Relaxed structures from a DFT study of H at the Σ7 (321)[-111] symmetric tilt grain boundary in fcc Cu

They can include metastable forms and reference structures, such as a clean host or a free molecule. Learned potentials proposed many of the starting structures, and made any amorphous part.

A periodic cell (Cu200H), relaxed in r2SCAN with the first 32 atoms held:
201
Lattice="8.2576 -3.8621 0 8.2576 7.7243 0 0 0 24.3917" pbc="T T T"
Cu 5.228 -0.902 0.662
Cu 3.164 2.96 0.662
Cu 9.357 2.96 0.662
Cu 7.293 6.822 0.662
Cu 3.298 0.558 1.048
Cu 9.491 0.558 1.048
Cu 7.427 4.42 1.048
Cu 13.62 4.42 1.048
Cu 9.492 -2.159 1.667
Cu 7.427 1.703 1.667
Cu 13.621 1.704 1.667
Cu 11.556 5.566 1.667
Cu 7.43 -0.774 1.836
Cu 5.365 3.088 1.836
Cu 11.559 3.088 1.836
Cu 9.494 6.95 1.836
Cu 4.968 -0.919 22.712
Cu 11.162 -0.919 22.712
Cu 9.097 2.943 22.712
Cu 15.29 2.943 22.712
Cu 6.919 -2.384 23.582
Cu 4.854 1.478 23.582
Cu 11.048 1.478 23.582
Cu 8.983 5.34 23.582
Cu 0.879 0.191 23.867
Cu 7.073 0.191 23.867
Cu 5.008 4.053 23.867
Cu 11.202 4.053 23.867
Cu 2.865 -1.233 23.986
Cu 9.059 -1.233 23.986
Cu 6.994 2.629 23.986
Cu 13.188 2.629 23.986
Cu 7.429 -3.179 2.496
Cu 5.365 0.683 2.498
Cu 11.559 0.683 2.496
Cu 9.494 4.545 2.497
Cu 5.383 -1.78 3.006
Cu 3.319 2.082 3.006
Cu 9.512 2.082 3.004
Cu 7.447 5.943 3.006
Cu 3.284 -0.413 3.414
Cu 9.478 -0.413 3.413
Cu 7.413 3.448 3.414
Cu 13.606 3.449 3.413
Cu 1.233 0.918 3.945
Cu 7.426 0.918 3.946
Cu 5.362 4.779 3.947
Cu 11.554 4.78 3.945
Cu 7.434 -1.531 4.375
Cu 5.37 2.33 4.38
Cu 11.564 2.331 4.377
Cu 9.499 6.192 4.376
Cu 5.353 -0.142 4.888
Cu 11.546 -0.142 4.883
Cu 9.482 3.719 4.886
Cu 15.675 3.719 4.885
Cu 3.295 1.23 5.366
Cu 9.488 1.232 5.363
Cu 7.423 5.091 5.367
Cu 13.616 5.092 5.366
Cu 3.289 -1.256 5.81
Cu 9.483 -1.256 5.807
Cu 7.419 2.606 5.812
Cu 13.613 2.607 5.81
Cu 1.227 0.11 6.31
Cu 7.42 0.111 6.311
Cu 5.358 3.973 6.314
Cu 11.55 3.974 6.312
Cu 7.411 -2.356 6.794
Cu 5.348 1.505 6.803
Cu 11.544 1.507 6.797
Cu 9.478 5.365 6.796
Cu 5.351 -0.962 7.262
Cu 3.288 2.902 7.253
Cu 9.482 2.902 7.261
Cu 7.418 6.763 7.259
Cu 3.288 0.39 7.748
Cu 9.482 0.397 7.739
Cu 13.611 4.256 7.749
Cu 7.419 4.256 7.751
Cu 9.471 -2.095 8.177
Cu 7.409 1.768 8.185
Cu 13.605 1.769 8.183
Cu 11.539 5.63 8.184
Cu 7.412 -0.723 8.706
Cu 5.356 3.141 8.714
Cu 11.55 3.142 8.709
Cu 9.482 6.995 8.703
Cu 7.385 -3.158 9.24
Cu 11.523 0.708 9.238
Cu 9.457 4.569 9.247
Cu 5.323 0.705 9.253
Cu 5.356 -1.766 9.596
Cu 3.294 2.095 9.575
Cu 9.494 2.101 9.591
Cu 7.424 5.961 9.595
Cu 3.275 -0.5 10.132
Cu 9.464 -0.482 10.095
Cu 7.415 3.368 10.127
Cu 13.6 3.366 10.129
Cu 1.196 0.91 10.496
Cu 7.401 0.921 10.514
Cu 5.338 4.786 10.518
Cu 11.528 4.781 10.517
Cu 7.504 -1.475 11.364
Cu 5.479 2.389 11.395
Cu 11.649 2.39 11.406
Cu 9.587 6.259 11.409
Cu 11.517 -0.156 11.645
Cu 5.299 -0.189 11.677
Cu 9.433 3.686 11.672
Cu 15.621 3.679 11.671
Cu 3.332 1.231 11.779
Cu 9.491 1.247 11.778
Cu 7.443 5.101 11.785
Cu 13.626 5.095 11.787
H 10.453 -1.404 12.38
Cu 0.958 0.885 12.86
Cu 7.158 0.898 12.861
Cu 11.295 4.746 12.863
Cu 5.109 4.762 12.867
Cu 2.918 -0.577 13.24
Cu 7.049 3.304 13.245
Cu 9.082 -0.543 13.268
Cu 13.239 3.302 13.251
Cu 4.977 -1.712 13.871
Cu 2.916 2.151 13.897
Cu 9.109 2.152 13.869
Cu 7.046 6.02 13.868
Cu 7.036 -3.09 14.043
Cu 4.971 0.764 14.048
Cu 9.102 4.63 14.042
Cu 11.178 0.791 14.063
Cu 7.034 -0.684 14.707
Cu 4.98 3.179 14.706
Cu 11.167 3.183 14.71
Cu 9.107 7.039 14.702
Cu 9.07 -2.088 15.226
Cu 7.02 1.779 15.209
Cu 13.217 1.782 15.214
Cu 11.146 5.64 15.21
Cu 2.919 0.409 15.62
Cu 9.118 0.41 15.624
Cu 7.054 4.275 15.617
Cu 13.245 4.275 15.621
Cu 4.971 -0.922 16.152
Cu 11.165 -0.918 16.158
Cu 9.102 2.943 16.151
Cu 15.296 2.945 16.15
Cu 7.021 -2.331 16.591
Cu 4.961 1.53 16.58
Cu 11.157 1.534 16.588
Cu 9.091 5.394 16.581
Cu 0.847 0.14 17.097
Cu 7.04 0.143 17.093
Cu 4.979 4.007 17.094
Cu 11.171 4.006 17.095
Cu 2.904 -1.229 17.57
Cu 9.096 -1.229 17.578
Cu 7.033 2.633 17.569
Cu 13.228 2.635 17.573
Cu 2.906 1.255 18.018
Cu 9.1 1.256 18.016
Cu 7.037 5.119 18.014
Cu 13.227 5.118 18.02
Cu 4.966 -0.109 18.516
Cu 11.16 -0.109 18.519
Cu 9.096 3.753 18.515
Cu 15.288 3.753 18.519
Cu 7.036 -1.503 19.006
Cu 4.973 2.358 19
Cu 11.167 2.359 19.005
Cu 9.102 6.22 19.004
Cu 9.095 -2.899 19.468
Cu 7.032 0.964 19.465
Cu 13.226 0.965 19.466
Cu 11.159 4.826 19.466
Cu 2.9 -0.391 19.956
Cu 9.093 -0.389 19.959
Cu 7.029 3.472 19.953
Cu 13.222 3.472 19.957
Cu 4.971 -1.765 20.386
Cu 2.908 2.097 20.386
Cu 9.101 2.098 20.384
Cu 7.036 5.959 20.385
Cu 7.024 -3.135 20.915
Cu 4.961 0.727 20.913
Cu 11.153 0.727 20.914
Cu 9.088 4.588 20.914
Cu 4.986 3.161 21.448
Cu 11.179 3.162 21.45
Cu 9.114 7.023 21.449
Cu 7.05 -0.701 21.451
Cu 9.08 -2.094 21.797
Cu 7.015 1.769 21.795
Cu 13.208 1.768 21.796
Cu 11.144 5.63 21.797
Cu 2.902 0.5 22.33
Cu 9.095 0.501 22.332
Cu 7.03 4.362 22.33
Cu 13.223 4.363 22.332

A periodic cell (Cu200H), relaxed in r2SCAN with the first 32 atoms held:
201
Lattice="8.2576 -3.8621 0 8.2576 7.7243 0 0 0 24.3917" pbc="T T T"
Cu 5.228 -0.902 0.662
Cu 3.164 2.96 0.662
Cu 9.357 2.96 0.662
Cu 7.293 6.822 0.662
Cu 3.298 0.558 1.048
Cu 9.491 0.558 1.048
Cu 7.427 4.42 1.048
Cu 13.62 4.42 1.048
Cu 9.492 -2.159 1.667
Cu 7.427 1.703 1.667
Cu 13.621 1.704 1.667
Cu 11.556 5.566 1.667
Cu 7.43 -0.774 1.836
Cu 5.365 3.088 1.836
Cu 11.559 3.088 1.836
Cu 9.494 6.95 1.836
Cu 4.968 -0.919 22.712
Cu 11.162 -0.919 22.712
Cu 9.097 2.943 22.712
Cu 15.29 2.943 22.712
Cu 6.919 -2.384 23.582
Cu 4.854 1.478 23.582
Cu 11.048 1.478 23.582
Cu 8.983 5.34 23.582
Cu 0.879 0.191 23.867
Cu 7.073 0.191 23.867
Cu 5.008 4.053 23.867
Cu 11.202 4.053 23.867
Cu 2.865 -1.233 23.986
Cu 9.059 -1.233 23.986
Cu 6.994 2.629 23.986
Cu 13.188 2.629 23.986
Cu 7.431 -3.18 2.497
Cu 5.366 0.683 2.497
Cu 11.56 0.682 2.497
Cu 9.495 4.545 2.496
Cu 5.385 -1.78 3.005
Cu 3.321 2.081 3.006
Cu 9.514 2.08 3.005
Cu 7.45 5.942 3.006
Cu 3.286 -0.413 3.414
Cu 9.48 -0.414 3.413
Cu 7.417 3.448 3.415
Cu 13.609 3.448 3.413
Cu 1.236 0.917 3.945
Cu 7.429 0.917 3.945
Cu 5.366 4.778 3.947
Cu 11.558 4.778 3.944
Cu 7.439 -1.533 4.375
Cu 5.375 2.329 4.379
Cu 11.568 2.329 4.375
Cu 9.503 6.191 4.377
Cu 5.357 -0.143 4.886
Cu 11.551 -0.144 4.886
Cu 9.488 3.717 4.884
Cu 15.68 3.716 4.885
Cu 3.3 1.229 5.367
Cu 9.494 1.228 5.364
Cu 7.429 5.089 5.368
Cu 13.623 5.09 5.363
Cu 3.297 -1.259 5.808
Cu 9.489 -1.257 5.808
Cu 7.426 2.604 5.812
Cu 13.62 2.605 5.81
Cu 1.234 0.108 6.31
Cu 7.426 0.11 6.309
Cu 5.364 3.97 6.315
Cu 11.559 3.971 6.31
Cu 7.421 -2.36 6.792
Cu 5.356 1.503 6.801
Cu 11.551 1.505 6.793
Cu 9.486 5.362 6.794
Cu 5.361 -0.966 7.258
Cu 3.296 2.898 7.261
Cu 9.492 2.9 7.258
Cu 7.427 6.76 7.261
Cu 3.297 0.385 7.745
Cu 9.491 0.395 7.742
Cu 13.623 4.254 7.747
Cu 7.429 4.252 7.753
Cu 9.483 -2.101 8.178
Cu 7.421 1.766 8.184
Cu 13.616 1.766 8.181
Cu 11.549 5.625 8.181
Cu 7.423 -0.723 8.704
Cu 5.367 3.135 8.717
Cu 11.559 3.139 8.707
Cu 9.493 6.993 8.701
Cu 7.405 -3.158 9.242
Cu 5.333 0.695 9.239
Cu 11.541 0.706 9.228
Cu 9.465 4.567 9.246
Cu 5.369 -1.771 9.595
Cu 3.313 2.081 9.588
Cu 9.504 2.102 9.593
Cu 7.437 5.958 9.597
Cu 3.288 -0.503 10.126
Cu 9.472 -0.499 10.076
Cu 7.422 3.368 10.132
Cu 13.613 3.366 10.121
Cu 1.222 0.895 10.512
Cu 7.393 0.933 10.513
Cu 5.351 4.787 10.518
Cu 11.536 4.782 10.513
Cu 7.503 -1.498 11.359
Cu 5.468 2.388 11.395
Cu 11.667 2.401 11.393
Cu 9.596 6.24 11.4
Cu 5.318 -0.196 11.67
Cu 11.556 -0.183 11.655
Cu 9.435 3.657 11.678
Cu 15.626 3.674 11.671
H 9.843 -0.452 11.759
Cu 3.338 1.218 11.791
Cu 9.514 1.233 11.792
Cu 7.456 5.102 11.789
Cu 13.626 5.09 11.788
Cu 0.963 0.879 12.866
Cu 7.141 0.916 12.866
Cu 5.106 4.772 12.865
Cu 11.288 4.757 12.859
Cu 7.043 3.312 13.247
Cu 2.898 -0.563 13.252
Cu 9.061 -0.558 13.308
Cu 13.229 3.308 13.257
Cu 4.963 -1.706 13.867
Cu 2.901 2.141 13.877
Cu 9.097 2.163 13.874
Cu 7.036 6.028 13.866
Cu 7.029 -3.08 14.036
Cu 4.954 0.766 14.044
Cu 9.094 4.642 14.037
Cu 11.168 0.769 14.071
Cu 7.015 -0.677 14.712
Cu 4.964 3.176 14.692
Cu 11.158 3.179 14.703
Cu 9.092 7.04 14.714
Cu 9.066 -2.086 15.221
Cu 7.005 1.785 15.21
Cu 13.206 1.783 15.213
Cu 11.135 5.64 15.21
Cu 2.908 0.408 15.626
Cu 9.101 0.42 15.63
Cu 7.043 4.277 15.612
Cu 13.236 4.278 15.619
Cu 11.153 -0.915 16.149
Cu 4.959 -0.919 16.151
Cu 9.091 2.949 16.153
Cu 15.285 2.949 16.15
Cu 7.014 -2.329 16.588
Cu 4.95 1.533 16.578
Cu 11.147 1.536 16.588
Cu 9.081 5.394 16.585
Cu 0.837 0.144 17.098
Cu 7.029 0.146 17.097
Cu 4.968 4.005 17.087
Cu 11.163 4.007 17.092
Cu 2.895 -1.23 17.573
Cu 9.088 -1.227 17.577
Cu 7.025 2.635 17.57
Cu 13.22 2.636 17.572
Cu 2.899 1.258 18.015
Cu 9.092 1.259 18.018
Cu 7.028 5.12 18.011
Cu 13.221 5.12 18.018
Cu 4.958 -0.108 18.517
Cu 11.153 -0.108 18.517
Cu 9.089 3.755 18.519
Cu 15.281 3.753 18.519
Cu 7.03 -1.502 19.006
Cu 4.968 2.36 19
Cu 11.161 2.361 19.004
Cu 9.095 6.221 19.004
Cu 9.091 -2.898 19.468
Cu 7.026 0.965 19.466
Cu 13.22 0.965 19.462
Cu 11.155 4.826 19.466
Cu 2.895 -0.389 19.955
Cu 9.088 -0.389 19.957
Cu 7.024 3.474 19.953
Cu 13.217 3.473 19.956
Cu 4.967 -1.764 20.386
Cu 2.904 2.098 20.384
Cu 9.096 2.098 20.386
Cu 7.031 5.959 20.385
Cu 7.021 -3.135 20.915
Cu 4.956 0.728 20.914
Cu 11.15 0.727 20.913
Cu 9.085 4.59 20.915
Cu 7.048 -0.7 21.45
Cu 4.984 3.162 21.447
Cu 11.177 3.162 21.45
Cu 9.112 7.024 21.45
Cu 9.077 -2.094 21.796
Cu 7.013 1.769 21.796
Cu 13.206 1.768 21.795
Cu 11.142 5.631 21.796
Cu 2.9 0.501 22.331
Cu 9.093 0.501 22.332
Cu 7.029 4.363 22.33
Cu 13.222 4.363 22.331

A slab (Cu200H), relaxed in r2SCAN with the first 32 atoms held:
201
Lattice="8.2576 -3.8621 0 8.2576 7.7243 0 0 0 36.37" pbc="T T F"
Cu 4.974 -0.899 16.291
Cu 11.168 -0.899 16.291
Cu 9.103 2.963 16.291
Cu 15.297 2.963 16.291
Cu 6.921 -2.365 17.173
Cu 4.856 1.497 17.173
Cu 11.05 1.497 17.173
Cu 8.985 5.359 17.173
Cu 0.884 0.216 17.443
Cu 7.078 0.216 17.443
Cu 5.014 4.078 17.443
Cu 11.207 4.078 17.443
Cu 2.869 -1.207 17.562
Cu 9.063 -1.207 17.562
Cu 6.998 2.655 17.562
Cu 13.192 2.655 17.562
Cu 5.237 -0.889 18.631
Cu 11.431 -0.889 18.631
Cu 9.366 2.973 18.631
Cu 15.559 2.973 18.631
Cu 3.312 0.571 19.028
Cu 9.506 0.571 19.028
Cu 7.441 4.433 19.028
Cu 13.635 4.433 19.028
Cu 9.502 -2.153 19.629
Cu 7.438 1.709 19.629
Cu 13.631 1.709 19.629
Cu 11.566 5.571 19.629
Cu 7.442 -0.772 19.793
Cu 5.377 3.09 19.793
Cu 11.571 3.09 19.793
Cu 9.506 6.952 19.793
H 8.637 1.022 5.918
Cu 9.117 -2.848 6.502
Cu 7.044 1.015 6.503
Cu 13.233 1.036 6.513
Cu 11.18 4.886 6.508
Cu 9.088 -0.367 6.845
Cu 2.893 -0.372 6.901
Cu 6.996 3.506 6.916
Cu 13.212 3.499 6.904
Cu 9.098 2.124 7.225
Cu 4.956 -1.735 7.311
Cu 2.882 2.116 7.315
Cu 7.018 5.991 7.308
Cu 4.951 0.732 7.748
Cu 9.067 4.584 7.75
Cu 7.009 -3.126 7.754
Cu 11.143 0.715 7.779
Cu 4.927 3.168 8.221
Cu 11.117 3.169 8.216
Cu 9.059 7.035 8.223
Cu 6.981 -0.688 8.252
Cu 9.06 -2.007 8.741
Cu 6.985 1.834 8.777
Cu 13.193 1.837 8.767
Cu 11.127 5.697 8.761
Cu 2.888 0.461 9.227
Cu 9.075 0.459 9.228
Cu 7.016 4.325 9.228
Cu 13.208 4.328 9.226
Cu 4.948 -0.918 9.705
Cu 11.147 -0.921 9.695
Cu 9.079 2.927 9.652
Cu 15.28 2.948 9.692
Cu 7.018 -2.306 10.178
Cu 4.944 1.561 10.183
Cu 11.141 1.562 10.172
Cu 9.081 5.422 10.17
Cu 0.828 0.175 10.634
Cu 7.018 0.169 10.649
Cu 4.956 4.028 10.641
Cu 11.147 4.029 10.64
Cu 2.89 -1.21 11.133
Cu 9.087 -1.209 11.131
Cu 7.022 2.657 11.136
Cu 13.215 2.657 11.129
Cu 2.889 1.279 11.601
Cu 9.087 1.282 11.599
Cu 7.024 5.143 11.594
Cu 13.215 5.141 11.601
Cu 4.956 -0.092 12.085
Cu 11.15 -0.093 12.077
Cu 9.087 3.763 12.062
Cu 15.28 3.766 12.082
Cu 7.03 -1.478 12.574
Cu 4.965 2.386 12.579
Cu 11.158 2.385 12.571
Cu 9.092 6.248 12.57
Cu 9.086 -2.878 13.035
Cu 7.025 0.987 13.034
Cu 13.22 0.987 13.031
Cu 11.152 4.846 13.034
Cu 2.893 -0.373 13.522
Cu 9.088 -0.372 13.524
Cu 7.025 3.493 13.525
Cu 13.216 3.489 13.524
Cu 4.969 -1.742 13.964
Cu 2.903 2.12 13.963
Cu 9.099 2.121 13.964
Cu 7.034 5.98 13.963
Cu 7.024 -3.118 14.482
Cu 4.961 0.745 14.484
Cu 11.155 0.744 14.478
Cu 9.09 4.604 14.471
Cu 7.052 -0.683 15.021
Cu 4.988 3.18 15.022
Cu 11.18 3.178 15.02
Cu 9.115 7.039 15.022
Cu 9.081 -2.077 15.371
Cu 7.017 1.786 15.37
Cu 13.21 1.785 15.37
Cu 11.144 5.647 15.37
Cu 2.906 0.518 15.897
Cu 9.101 0.519 15.899
Cu 7.037 4.382 15.9
Cu 13.228 4.382 15.899
Cu 7.445 -3.175 20.477
Cu 5.38 0.687 20.477
Cu 11.573 0.687 20.478
Cu 9.509 4.549 20.478
Cu 5.397 -1.773 20.981
Cu 3.333 2.089 20.98
Cu 9.526 2.088 20.981
Cu 7.462 5.951 20.98
Cu 3.298 -0.412 21.388
Cu 9.491 -0.412 21.389
Cu 7.427 3.45 21.389
Cu 13.62 3.45 21.389
Cu 1.249 0.926 21.917
Cu 7.443 0.926 21.917
Cu 5.378 4.788 21.916
Cu 11.571 4.788 21.916
Cu 7.451 -1.522 22.347
Cu 5.387 2.341 22.347
Cu 11.58 2.341 22.347
Cu 9.515 6.203 22.348
Cu 5.368 -0.14 22.867
Cu 11.562 -0.14 22.867
Cu 9.497 3.722 22.868
Cu 15.691 3.722 22.867
Cu 3.312 1.233 23.335
Cu 9.506 1.233 23.336
Cu 7.441 5.095 23.335
Cu 13.634 5.095 23.335
Cu 3.306 -1.25 23.793
Cu 9.499 -1.249 23.794
Cu 7.435 2.612 23.793
Cu 13.629 2.612 23.792
Cu 1.244 0.124 24.29
Cu 7.438 0.123 24.289
Cu 5.373 3.985 24.289
Cu 11.567 3.985 24.29
Cu 7.437 -2.35 24.763
Cu 5.373 1.512 24.763
Cu 11.566 1.512 24.763
Cu 9.502 5.374 24.763
Cu 5.37 -0.977 25.246
Cu 3.306 2.886 25.247
Cu 9.499 2.885 25.247
Cu 7.435 6.747 25.247
Cu 3.305 0.396 25.724
Cu 9.498 0.396 25.724
Cu 7.434 4.258 25.723
Cu 13.627 4.258 25.723
Cu 9.493 -2.076 26.193
Cu 7.428 1.786 26.192
Cu 13.621 1.786 26.191
Cu 11.557 5.648 26.192
Cu 7.433 -0.691 26.677
Cu 5.368 3.171 26.677
Cu 11.562 3.171 26.677
Cu 9.497 7.033 26.677
Cu 7.427 -3.171 27.141
Cu 5.362 0.691 27.141
Cu 11.556 0.691 27.142
Cu 9.491 4.553 27.142
Cu 5.343 -1.804 27.607
Cu 3.279 2.058 27.608
Cu 9.472 2.058 27.608
Cu 7.407 5.92 27.607
Cu 3.272 -0.461 28.144
Cu 9.466 -0.46 28.145
Cu 7.401 3.401 28.144
Cu 13.594 3.401 28.144
Cu 1.221 0.953 28.614
Cu 7.414 0.952 28.614
Cu 5.349 4.814 28.613
Cu 11.543 4.814 28.614
Cu 7.426 -1.517 29.062
Cu 5.362 2.345 29.062
Cu 11.555 2.345 29.062
Cu 9.491 6.208 29.062
Cu 5.359 -0.146 29.466
Cu 11.552 -0.146 29.467
Cu 9.488 3.716 29.466
Cu 15.681 3.716 29.466
Cu 3.329 1.247 29.863
Cu 9.522 1.247 29.864
Cu 7.457 5.109 29.862
Cu 13.651 5.109 29.863

A slab (Cu200H), relaxed in r2SCAN with the first 32 atoms held:
201
Lattice="8.2576 -3.8621 0 8.2576 7.7243 0 0 0 36.37" pbc="T T F"
Cu 4.974 -0.899 16.291
Cu 11.168 -0.899 16.291
Cu 9.103 2.963 16.291
Cu 15.297 2.963 16.291
Cu 6.921 -2.365 17.173
Cu 4.856 1.497 17.173
Cu 11.05 1.497 17.173
Cu 8.985 5.359 17.173
Cu 0.884 0.216 17.443
Cu 7.078 0.216 17.443
Cu 5.014 4.078 17.443
Cu 11.207 4.078 17.443
Cu 2.869 -1.207 17.562
Cu 9.063 -1.207 17.562
Cu 6.998 2.655 17.562
Cu 13.192 2.655 17.562
Cu 5.237 -0.889 18.631
Cu 11.431 -0.889 18.631
Cu 9.366 2.973 18.631
Cu 15.559 2.973 18.631
Cu 3.312 0.571 19.028
Cu 9.506 0.571 19.028
Cu 7.441 4.433 19.028
Cu 13.635 4.433 19.028
Cu 9.502 -2.153 19.629
Cu 7.438 1.709 19.629
Cu 13.631 1.709 19.629
Cu 11.566 5.571 19.629
Cu 7.442 -0.772 19.793
Cu 5.377 3.09 19.793
Cu 11.571 3.09 19.793
Cu 9.506 6.952 19.793
H 9.987 -1.519 5.897
Cu 9.121 -2.84 6.507
Cu 7.055 1.023 6.516
Cu 13.256 1.019 6.513
Cu 11.191 4.868 6.508
Cu 9.103 -0.373 6.85
Cu 2.902 -0.405 6.902
Cu 7.024 3.489 6.904
Cu 13.22 3.483 6.907
Cu 2.905 2.131 7.221
Cu 4.968 -1.754 7.314
Cu 9.086 2.115 7.316
Cu 7.03 5.982 7.31
Cu 7.016 -3.144 7.765
Cu 4.939 0.721 7.753
Cu 11.15 0.744 7.765
Cu 9.077 4.585 7.756
Cu 7.006 -0.692 8.22
Cu 4.927 3.163 8.219
Cu 11.126 3.177 8.232
Cu 9.06 7.041 8.22
Cu 9.049 -2.038 8.796
Cu 7 1.828 8.765
Cu 13.202 1.831 8.767
Cu 11.13 5.692 8.764
Cu 9.083 0.449 9.202
Cu 2.881 0.474 9.2
Cu 7.019 4.321 9.225
Cu 13.212 4.322 9.231
Cu 4.96 -0.917 9.694
Cu 11.146 -0.926 9.663
Cu 9.087 2.942 9.698
Cu 15.28 2.938 9.704
Cu 7.011 -2.305 10.183
Cu 4.954 1.556 10.171
Cu 11.147 1.557 10.173
Cu 9.083 5.421 10.173
Cu 7.024 0.165 10.643
Cu 4.957 4.025 10.643
Cu 11.151 4.029 10.646
Cu 0.831 0.161 10.652
Cu 2.898 -1.202 11.122
Cu 9.091 -1.205 11.137
Cu 7.026 2.652 11.126
Cu 13.216 2.652 11.133
Cu 2.898 1.279 11.589
Cu 9.09 1.275 11.589
Cu 7.025 5.136 11.601
Cu 13.216 5.141 11.603
Cu 4.959 -0.094 12.08
Cu 11.153 -0.099 12.068
Cu 9.088 3.767 12.082
Cu 15.281 3.767 12.085
Cu 7.032 -1.477 12.576
Cu 4.967 2.383 12.571
Cu 11.158 2.382 12.574
Cu 9.098 6.244 12.576
Cu 9.092 -2.876 13.033
Cu 7.028 0.986 13.034
Cu 13.218 0.985 13.036
Cu 11.153 4.85 13.031
Cu 2.896 -0.372 13.522
Cu 9.091 -0.371 13.527
Cu 7.024 3.486 13.523
Cu 13.216 3.488 13.525
Cu 4.97 -1.743 13.964
Cu 2.907 2.118 13.961
Cu 9.098 2.117 13.961
Cu 7.034 5.98 13.964
Cu 7.026 -3.117 14.482
Cu 4.962 0.744 14.479
Cu 11.154 0.741 14.475
Cu 9.089 4.605 14.484
Cu 7.053 -0.683 15.022
Cu 4.987 3.178 15.019
Cu 11.179 3.179 15.019
Cu 9.116 7.041 15.02
Cu 9.082 -2.077 15.371
Cu 7.017 1.785 15.372
Cu 13.209 1.784 15.373
Cu 11.145 5.648 15.371
Cu 2.908 0.519 15.898
Cu 9.101 0.52 15.9
Cu 7.035 4.38 15.896
Cu 13.229 4.381 15.898
Cu 7.444 -3.175 20.478
Cu 5.38 0.687 20.479
Cu 11.573 0.687 20.479
Cu 9.509 4.549 20.478
Cu 5.397 -1.773 20.98
Cu 3.332 2.089 20.98
Cu 9.526 2.089 20.981
Cu 7.462 5.951 20.98
Cu 3.298 -0.411 21.389
Cu 9.491 -0.411 21.389
Cu 7.426 3.451 21.388
Cu 13.619 3.451 21.389
Cu 1.249 0.926 21.916
Cu 7.442 0.927 21.916
Cu 5.377 4.788 21.916
Cu 11.571 4.789 21.917
Cu 7.451 -1.521 22.347
Cu 5.387 2.341 22.348
Cu 11.58 2.341 22.348
Cu 9.515 6.203 22.348
Cu 5.368 -0.14 22.868
Cu 11.562 -0.14 22.868
Cu 9.497 3.723 22.867
Cu 15.69 3.723 22.867
Cu 3.312 1.234 23.336
Cu 9.505 1.234 23.336
Cu 7.441 5.096 23.335
Cu 13.634 5.096 23.335
Cu 3.306 -1.249 23.793
Cu 9.499 -1.249 23.793
Cu 7.435 2.613 23.793
Cu 13.628 2.613 23.793
Cu 1.244 0.124 24.289
Cu 7.438 0.124 24.289
Cu 5.373 3.986 24.289
Cu 11.566 3.986 24.29
Cu 7.437 -2.349 24.762
Cu 5.373 1.513 24.763
Cu 11.566 1.513 24.763
Cu 9.501 5.375 24.763
Cu 5.37 -0.976 25.247
Cu 3.305 2.886 25.247
Cu 9.499 2.886 25.247
Cu 7.434 6.748 25.246
Cu 3.305 0.397 25.724
Cu 9.498 0.397 25.724
Cu 7.433 4.259 25.723
Cu 13.626 4.259 25.724
Cu 9.492 -2.075 26.192
Cu 7.428 1.787 26.192
Cu 13.621 1.787 26.192
Cu 11.556 5.649 26.192
Cu 7.432 -0.69 26.676
Cu 5.368 3.172 26.677
Cu 11.561 3.172 26.677
Cu 9.497 7.034 26.677
Cu 7.426 -3.17 27.141
Cu 5.362 0.692 27.142
Cu 11.555 0.692 27.142
Cu 9.491 4.554 27.141
Cu 5.343 -1.803 27.608
Cu 3.278 2.059 27.608
Cu 9.471 2.059 27.607
Cu 7.407 5.921 27.608
Cu 3.272 -0.459 28.145
Cu 9.465 -0.46 28.145
Cu 7.4 3.403 28.144
Cu 13.594 3.403 28.144
Cu 1.22 0.954 28.614
Cu 7.413 0.954 28.614
Cu 5.349 4.816 28.614
Cu 11.542 4.816 28.614
Cu 7.425 -1.515 29.061
Cu 5.361 2.347 29.062
Cu 11.555 2.347 29.062
Cu 9.49 6.209 29.061
Cu 5.358 -0.145 29.467
Cu 11.551 -0.145 29.467
Cu 9.487 3.717 29.466
Cu 15.68 3.717 29.466
Cu 3.328 1.249 29.864
Cu 9.521 1.248 29.863
Cu 7.457 5.111 29.863
Cu 13.65 5.111 29.863
